Relaxed surfaces of Sn2InSe2Te (Imm2)

Miller indices refer to the conventional cell with roughly a = 4.3 Å, b = 18.1 Å, c = 4.4 Å. A slab's termination, or an adsorbate's site, needn't be the most stable one. Unless it was free, the lattice is the bulk crystal's, which may come from another functional.

A (010) slab (2 In, 4 Se, 4 Sn and 2 Te atoms), relaxed in r2SCAN with the first 4 atoms held:
12
Lattice="4.2686 0 0 0 4.3442 0 0 0 29.8446" pbc="T T F"
Sn 2.134 2.14 13.255
Se 0 0.218 13.366
In 0 0.098 16.478
Te 2.134 2.284 16.478
Te 0 0.131 7.025
In 2.134 2.295 7.398
Se 2.134 2.4 10.225
Sn 0 0.018 10.278
Se 0 0.243 19.874
Sn 2.134 2.212 19.875
Se 2.134 2.445 22.625
Sn 0 4.322 22.635

A (010) slab (2 In, 4 Se, 4 Sn and 2 Te atoms), relaxed in r2SCAN:
12
Lattice="4.2686 0 0 0 4.3442 0 0 0 30.0954" pbc="T T F"
Sn 0 4.235 7.227
Se 2.134 2.405 7.271
In 2.134 2.269 10.043
Te 0 0.112 10.272
Se 2.134 2.423 13.624
Sn 0 4.342 13.675
Sn 2.134 2.17 16.42
Se 0 0.251 16.472
Te 2.134 2.284 19.823
In 0 0.097 20.052
Se 0 0.232 22.825
Sn 2.134 2.063 22.869

A (101) slab (5 In, 10 Se, 10 Sn and 5 Te atoms), relaxed in r2SCAN with the first 6 atoms held:
30
Lattice="6.0904 0 0 -3.0452 9.3083 0 0 0 26.6946" pbc="T T F"
Sn 3.129 3.224 13.259
Sn 0.084 6.085 13.259
In 0.177 0 13.351
Te 3.232 0 13.36
Se 0.263 3.112 13.435
Se 3.308 6.196 13.435
Te 3.161 0 7.106
In 0.11 0 7.325
Sn 2.991 3.218 7.414
Sn -0.055 6.091 7.414
Se 0.235 3.116 7.459
Se 3.28 6.193 7.459
In 3.197 0 10.177
Se 3.238 3.065 10.22
Se 0.193 6.243 10.22
Te 0.164 0 10.336
Sn 0.093 3.174 10.25
Sn 3.139 6.135 10.25
Te 0.196 0 16.382
In 3.231 0 16.54
Se 3.292 3.053 16.505
Sn 0.146 3.189 16.506
Sn 3.192 6.119 16.506
Se 0.247 6.255 16.505
Se 0.304 3.11 19.32
Sn 3.069 3.232 19.307
Sn 0.024 6.076 19.307
Se 3.349 6.199 19.32
In 0.163 0 19.376
Te 3.218 0 19.582
